Relaxed structures from a DFT study of the reaction Si (adatom) + Al (top layer) → Si (top layer) + Al (adatom) (incorporation of an adatom) on clean AlAs(110)

They can include metastable forms and reference structures, such as a clean host or a free molecule. Learned potentials proposed many of the starting structures, and made any amorphous part.

A slab (Al30As30H12Si), relaxed in r2SCAN+rVV10 with the first 24 atoms held:
73
Lattice="12.0183 0 0 0 11.331 0 0 0 25" pbc="T T F"
H 0 0.912 6
H 4.006 0.912 6
H 8.012 0.912 6
H 2.003 3.366 6.041
H 6.009 3.366 6.041
H 10.015 3.366 6.041
H 0 6.578 6
H 4.006 6.578 6
H 8.012 6.578 6
H 2.003 9.031 6.041
H 6.009 9.031 6.041
H 10.015 9.031 6.041
Al 0 0 7.29
Al 4.006 0 7.29
Al 8.012 0 7.29
As 2.003 4.249 7.29
As 6.009 4.249 7.29
As 10.015 4.249 7.29
Al 0 5.665 7.29
Al 4.006 5.665 7.29
Al 8.012 5.665 7.29
As 2.003 9.915 7.29
As 6.009 9.915 7.29
As 10.015 9.915 7.29
As 8.017 1.342 9.323
As 12.013 1.342 9.323
As 4.006 1.356 9.31
Al 1.994 2.757 9.263
Al 6.018 2.756 9.263
Al 10.015 2.763 9.272
As 4.006 7.01 9.307
As 8.017 7.013 9.322
As 12.013 7.013 9.322
Al 2.004 8.423 9.26
Al 6.008 8.423 9.26
Al 10.015 8.438 9.277
Al 4.006 5.537 11.244
As 1.99 4.143 11.29
As 6.022 4.143 11.29
As 10.015 4.133 11.32
Al 8.019 5.577 11.293
Al 12.011 5.577 11.293
As 2.007 9.839 11.281
As 6.004 9.839 11.28
As 10.015 9.848 11.312
Al 0.008 11.274 11.321
Al 4.006 11.274 11.288
Al 8.005 11.274 11.321
As 4.006 6.958 13.203
As 4.006 1.392 13.298
As 8.013 7.03 13.286
As 12.017 7.03 13.286
Al 2.033 8.411 13.3
Al 5.979 8.411 13.299
As 0.036 1.363 13.359
As 7.977 1.363 13.359
Al 10.016 2.765 13.417
Al 2.028 2.857 13.417
Al 5.985 2.857 13.417
Al 10.014 8.445 13.363
Al 8.023 10.783 14.848
Al 12.009 10.783 14.848
Al 4.007 10.86 14.811
Al 0.025 5.203 14.873
Al 7.988 5.202 14.873
Si 4.007 5.74 15.271
As 10.016 4.032 15.523
As 2.129 4.185 15.485
As 5.884 4.184 15.486
As 2.052 9.61 15.473
As 5.961 9.61 15.471
As 10.016 9.619 15.541
Al 4.008 7.83 17.001

A slab (Al30As30H12Si), relaxed in r2SCAN+rVV10 with the first 24 atoms held:
73
Lattice="12.0183 0 0 0 11.331 0 0 0 25" pbc="T T F"
H 0 0.912 6
H 4.006 0.912 6
H 8.012 0.912 6
H 2.003 3.366 6.041
H 6.009 3.366 6.041
H 10.015 3.366 6.041
H 0 6.578 6
H 4.006 6.578 6
H 8.012 6.578 6
H 2.003 9.031 6.041
H 6.009 9.031 6.041
H 10.015 9.031 6.041
Al 0 0 7.29
Al 4.006 0 7.29
Al 8.012 0 7.29
As 2.003 4.249 7.29
As 6.009 4.249 7.29
As 10.015 4.249 7.29
Al 0 5.665 7.29
Al 4.006 5.665 7.29
Al 8.012 5.665 7.29
As 2.003 9.915 7.29
As 6.009 9.915 7.29
As 10.015 9.915 7.29
Al 1.998 2.746 9.243
Al 6.015 2.746 9.243
As 4.006 1.337 9.314
As 8.022 1.335 9.329
As 12.009 1.335 9.329
Al 10.015 2.766 9.275
As 4.006 7.024 9.309
As 8.021 7.015 9.324
As 12.009 7.015 9.324
Al 1.997 8.425 9.268
Al 6.015 8.425 9.268
Al 10.015 8.437 9.276
As 2 4.204 11.219
As 6.012 4.203 11.219
Al 4.006 11.184 11.247
As 10.015 4.17 11.314
Al 4.006 5.619 11.297
Al 8.019 5.609 11.317
Al 12.012 5.61 11.317
As 1.985 9.798 11.314
As 6.027 9.798 11.314
As 10.015 9.784 11.345
Al 8.019 11.238 11.311
Al 12.012 11.238 11.311
As 4.006 1.322 13.2
Al 2.046 2.795 13.208
Al 5.966 2.795 13.208
As 0.025 1.374 13.305
As 7.987 1.374 13.305
As 4.006 7.009 13.302
Al 10.015 2.754 13.355
As 0.044 6.985 13.381
As 7.968 6.985 13.381
Al 10.015 8.393 13.441
Al 2.053 8.491 13.444
Al 5.959 8.491 13.444
Al 8.029 5.106 14.925
Al 12.001 5.106 14.925
Al 0.021 10.845 14.866
Al 7.991 10.844 14.866
Al 4.006 11.17 15.225
As 2.226 4.155 15.283
As 5.786 4.155 15.283
Si 4.006 5.887 15.456
As 10.015 9.7 15.516
As 10.015 3.885 15.571
As 2.026 9.742 15.554
As 5.986 9.743 15.555
Al 4.006 2.377 15.959

A slab (Al30As30H12Si), relaxed in r2SCAN+rVV10 with the first 24 atoms held:
73
Lattice="12.0183 0 0 0 11.331 0 0 0 25" pbc="T T F"
H 0 0.912 6
H 4.006 0.912 6
H 8.012 0.912 6
H 2.003 3.366 6.041
H 6.009 3.366 6.041
H 10.015 3.366 6.041
H 0 6.578 6
H 4.006 6.578 6
H 8.012 6.578 6
H 2.003 9.031 6.041
H 6.009 9.031 6.041
H 10.015 9.031 6.041
Al 0 0 7.29
Al 4.006 0 7.29
Al 8.012 0 7.29
As 2.003 4.249 7.29
As 6.009 4.249 7.29
As 10.015 4.249 7.29
Al 0 5.665 7.29
Al 4.006 5.665 7.29
Al 8.012 5.665 7.29
As 2.003 9.915 7.29
As 6.009 9.915 7.29
As 10.015 9.915 7.29
Al 2.016 8.409 9.248
As 4.014 1.338 9.332
As 8.004 1.336 9.328
As -0.001 1.358 9.301
Al 2.012 2.756 9.264
Al 6.013 2.763 9.274
Al 10.002 2.757 9.267
As 4.014 6.997 9.325
As 8.009 7.017 9.317
As 12.014 7.015 9.311
Al 6.001 8.424 9.266
Al 10.012 8.427 9.254
Al 12.011 5.516 11.227
As 6.023 4.137 11.316
As 9.991 4.137 11.305
As 2.012 4.156 11.279
Al 4.019 5.556 11.316
Al 8.006 5.572 11.277
As 2.004 9.843 11.26
As 6.009 9.807 11.32
As 10.015 9.872 11.258
Al 0.01 11.296 11.288
Al 4.018 11.25 11.322
Al 7.99 11.273 11.333
As 0.076 1.52 13.216
As 12.016 6.968 13.212
Al 1.991 8.399 13.248
Al 10.033 8.416 13.224
As 3.998 6.979 13.315
As 8.027 7.006 13.288
As 3.981 1.286 13.379
As 7.974 1.371 13.359
Al 10.008 2.814 13.417
Al 6.008 8.394 13.374
Al 5.888 2.877 13.478
Al 2.157 2.974 13.458
Si 3.993 4.83 14.385
Al 0.003 11.012 14.678
Al 4.081 10.699 14.831
Al 7.934 10.799 14.833
Al 7.998 5.161 14.866
Al 0.005 5.407 15.171
As 1.876 9.692 15.421
As 10.118 9.712 15.386
As 10.017 4.031 15.542
As 2.058 4.145 15.615
As 5.939 4.152 15.602
As 6.04 9.527 15.594
Al 12.003 7.932 15.994

A slab (Al30As30H12Si), relaxed in r2SCAN+rVV10 with the first 24 atoms held:
73
Lattice="12.0183 0 0 0 11.331 0 0 0 25" pbc="T T F"
H 0 0.912 6
H 4.006 0.912 6
H 8.012 0.912 6
H 2.003 3.366 6.041
H 6.009 3.366 6.041
H 10.015 3.366 6.041
H 0 6.578 6
H 4.006 6.578 6
H 8.012 6.578 6
H 2.003 9.031 6.041
H 6.009 9.031 6.041
H 10.015 9.031 6.041
Al 0 0 7.29
Al 4.006 0 7.29
Al 8.012 0 7.29
As 2.003 4.249 7.29
As 6.009 4.249 7.29
As 10.015 4.249 7.29
Al 0 5.665 7.29
Al 4.006 5.665 7.29
Al 8.012 5.665 7.29
As 2.003 9.915 7.29
As 6.009 9.915 7.29
As 10.015 9.915 7.29
As 0.003 1.337 9.315
As 4.014 1.342 9.325
As 8.005 1.339 9.327
Al 10.014 2.749 9.255
Al 2.007 2.753 9.257
Al 6.011 2.765 9.267
As 0 7.036 9.298
As 4.011 7 9.332
As 8.002 7.015 9.319
Al 2.023 8.427 9.269
Al 5.999 8.431 9.274
Al 10 8.428 9.267
Al 0.003 11.177 11.244
As 2.006 4.195 11.256
As 6.016 4.169 11.291
As 10.018 4.195 11.255
Al 0.006 5.624 11.268
Al 4.022 5.598 11.337
Al 8.007 5.607 11.305
As 2.033 9.801 11.313
As 6 9.782 11.338
As 9.986 9.812 11.303
Al 7.987 11.243 11.309
Al 4.017 11.25 11.307
As 0.003 1.309 13.193
Al 10.028 2.734 13.23
As 0.019 7.132 13.235
As 4 1.375 13.306
As 7.987 1.37 13.308
Al 1.98 2.777 13.259
Al 5.987 2.824 13.366
As 3.994 6.898 13.41
As 8.048 6.997 13.354
Al 5.977 8.383 13.429
Al 2.079 8.485 13.441
Al 10.015 8.518 13.431
Al 0.004 5.303 14.742
Al 7.901 5.115 14.877
Al 8.014 10.843 14.869
Al 4.001 10.852 14.876
Al 0.003 11.136 15.197
As 1.929 4.047 15.4
As 10.094 4.019 15.394
As 5.889 4.021 15.511
As 6.008 9.677 15.519
Si 4.064 5.689 15.584
As 1.997 9.737 15.55
As 10.027 9.741 15.55
Al 0.085 2.328 15.957

A slab (Al30As30H12Si), relaxed in r2SCAN+rVV10 with the first 24 atoms held:
73
Lattice="12.0183 0 0 0 11.331 0 0 0 25" pbc="T T F"
H 0 0.912 6
H 4.006 0.912 6
H 8.012 0.912 6
H 2.003 3.366 6.041
H 6.009 3.366 6.041
H 10.015 3.366 6.041
H 0 6.578 6
H 4.006 6.578 6
H 8.012 6.578 6
H 2.003 9.031 6.041
H 6.009 9.031 6.041
H 10.015 9.031 6.041
Al 0 0 7.29
Al 4.006 0 7.29
Al 8.012 0 7.29
As 2.003 4.249 7.29
As 6.009 4.249 7.29
As 10.015 4.249 7.29
Al 0 5.665 7.29
Al 4.006 5.665 7.29
Al 8.012 5.665 7.29
As 2.003 9.915 7.29
As 6.009 9.915 7.29
As 10.015 9.915 7.29
As 4.006 1.347 9.316
As 8.014 1.347 9.318
As 12.016 1.347 9.318
Al 2.001 2.758 9.26
Al 6.011 2.758 9.26
Al 10.015 2.764 9.27
As 4.006 7.01 9.318
As 8.014 7.012 9.319
As 12.016 7.012 9.319
Al 2.003 8.424 9.266
Al 6.009 8.424 9.266
Al 10.015 8.431 9.27
As 1.998 4.155 11.285
As 6.014 4.155 11.285
As 10.015 4.158 11.306
Al -0.001 5.588 11.296
Al 4.006 5.56 11.28
Al 8.014 5.588 11.296
As 1.999 9.824 11.296
As 6.013 9.824 11.296
As 10.015 9.831 11.301
Al 4.006 11.244 11.283
Al 0 11.262 11.3
Al 8.012 11.262 11.3
As 4.006 7.021 13.242
As 4.006 1.335 13.295
As 0.011 1.376 13.31
As 8.002 1.376 13.31
Al 2.035 2.784 13.346
Al 5.977 2.783 13.346
As 0.001 7.034 13.298
As 8.011 7.034 13.298
Al 10.015 2.789 13.385
Al 2.009 8.459 13.378
Al 6.004 8.459 13.378
Al 10.016 8.457 13.375
Al 0.003 10.842 14.844
Al 8.009 10.842 14.844
Al 0.01 5.213 14.885
Al 8.003 5.214 14.884
Al 4.006 10.822 14.856
Si 4.005 5.719 15.22
As 2.131 4.138 15.379
As 5.881 4.138 15.378
As 10.015 4.016 15.528
As 1.999 9.663 15.524
As 6.014 9.663 15.524
As 10.015 9.679 15.512
Al 4.013 4.742 17.556

A slab (Al30As30H12Si), relaxed in r2SCAN+rVV10 with the first 24 atoms held:
73
Lattice="12.0183 0 0 0 11.331 0 0 0 25" pbc="T T F"
H 0 0.912 6
H 4.006 0.912 6
H 8.012 0.912 6
H 2.003 3.366 6.041
H 6.009 3.366 6.041
H 10.015 3.366 6.041
H 0 6.578 6
H 4.006 6.578 6
H 8.012 6.578 6
H 2.003 9.031 6.041
H 6.009 9.031 6.041
H 10.015 9.031 6.041
Al 0 0 7.29
Al 4.006 0 7.29
Al 8.012 0 7.29
As 2.003 4.249 7.29
As 6.009 4.249 7.29
As 10.015 4.249 7.29
Al 0 5.665 7.29
Al 4.006 5.665 7.29
Al 8.012 5.665 7.29
As 2.003 9.915 7.29
As 6.009 9.915 7.29
As 10.015 9.915 7.29
Al 6.013 2.749 9.246
Al 6.013 8.416 9.248
As -0.001 1.341 9.328
As 8.022 1.348 9.316
As 3.998 1.352 9.31
Al 1.994 2.761 9.27
Al 10.021 2.767 9.28
As 4.001 7.014 9.315
As 8.021 7.01 9.321
As 12.014 7.001 9.327
Al 1.993 8.423 9.267
Al 10.021 8.434 9.274
As 6.008 9.872 11.239
As 1.992 4.139 11.312
As 6.016 4.146 11.252
As 10.015 4.135 11.331
Al 3.998 5.538 11.256
Al 8.023 5.568 11.291
Al 12.011 5.574 11.309
As 1.99 9.819 11.305
As 10.035 9.843 11.309
Al 0.011 11.299 11.345
Al 3.974 11.259 11.28
Al 8.038 11.273 11.302
As 4.01 6.958 13.233
Al 6.013 8.401 13.193
As 3.99 1.34 13.3
As 8.009 1.353 13.337
Al 5.99 2.774 13.299
As 8.015 6.988 13.271
As 12.013 7.026 13.299
As 0.014 1.429 13.378
Al 2.016 8.415 13.362
Al 9.994 8.431 13.356
Al 9.993 2.85 13.479
Al 2.051 2.87 13.455
Al 3.915 10.801 14.815
Al 8.058 10.791 14.836
Al 12.008 10.84 14.847
Al 0.024 5.247 14.944
Al 7.938 5.456 15.231
Si 4.152 5.604 15.224
As 5.923 4.021 15.345
As 5.974 9.618 15.387
As 1.966 9.616 15.525
As 10.028 9.625 15.526
As 10.001 4.11 15.595
As 2.164 4.224 15.551
Al 6.024 7.019 16.242

A slab (Al30As30H12Si), relaxed in r2SCAN+rVV10 with the first 24 atoms held:
73
Lattice="12.0183 0 0 0 11.331 0 0 0 25" pbc="T T F"
H 0 0.912 6
H 4.006 0.912 6
H 8.012 0.912 6
H 2.003 3.366 6.041
H 6.009 3.366 6.041
H 10.015 3.366 6.041
H 0 6.578 6
H 4.006 6.578 6
H 8.012 6.578 6
H 2.003 9.031 6.041
H 6.009 9.031 6.041
H 10.015 9.031 6.041
Al 0 0 7.29
Al 4.006 0 7.29
Al 8.012 0 7.29
As 2.003 4.249 7.29
As 6.009 4.249 7.29
As 10.015 4.249 7.29
Al 0 5.665 7.29
Al 4.006 5.665 7.29
Al 8.012 5.665 7.29
As 2.003 9.915 7.29
As 6.009 9.915 7.29
As 10.015 9.915 7.29
As 0.007 1.339 9.327
As 3.998 1.342 9.325
As 8.009 1.337 9.315
Al 10.016 2.749 9.255
Al 2.001 2.765 9.267
Al 6.006 2.753 9.257
As 0.01 7.015 9.319
As 4.001 7 9.332
As 8.012 7.036 9.298
Al 2.013 8.431 9.274
Al 5.989 8.427 9.269
Al 10.03 8.428 9.267
Al 8.009 11.176 11.243
As 1.997 4.169 11.291
As 6.007 4.195 11.257
As 10.012 4.194 11.256
Al 0.006 5.607 11.305
Al 3.991 5.598 11.337
Al 8.006 5.624 11.269
As 2.012 9.783 11.337
As 5.979 9.8 11.313
As 10.044 9.811 11.302
Al 0.025 11.244 11.31
Al 3.996 11.25 11.308
As 8.011 1.307 13.192
Al 10.003 2.733 13.23
As 7.993 7.131 13.237
As 0.025 1.369 13.307
As 4.013 1.375 13.307
Al 6.035 2.776 13.261
Al 2.025 2.823 13.367
As 4.018 6.9 13.409
As 11.982 6.997 13.353
Al 2.034 8.385 13.428
Al 5.934 8.486 13.442
Al 10.015 8.519 13.431
Al 8.008 5.301 14.742
Al 0.11 5.115 14.875
Al 12.016 10.842 14.869
Al 4.011 10.852 14.876
Al 8.009 11.137 15.198
As 6.082 4.046 15.401
As 9.937 4.018 15.394
As 2.122 4.023 15.51
As 2.004 9.677 15.519
Si 3.945 5.692 15.582
As 6.016 9.738 15.551
As 10.003 9.741 15.55
Al 7.924 2.332 15.956
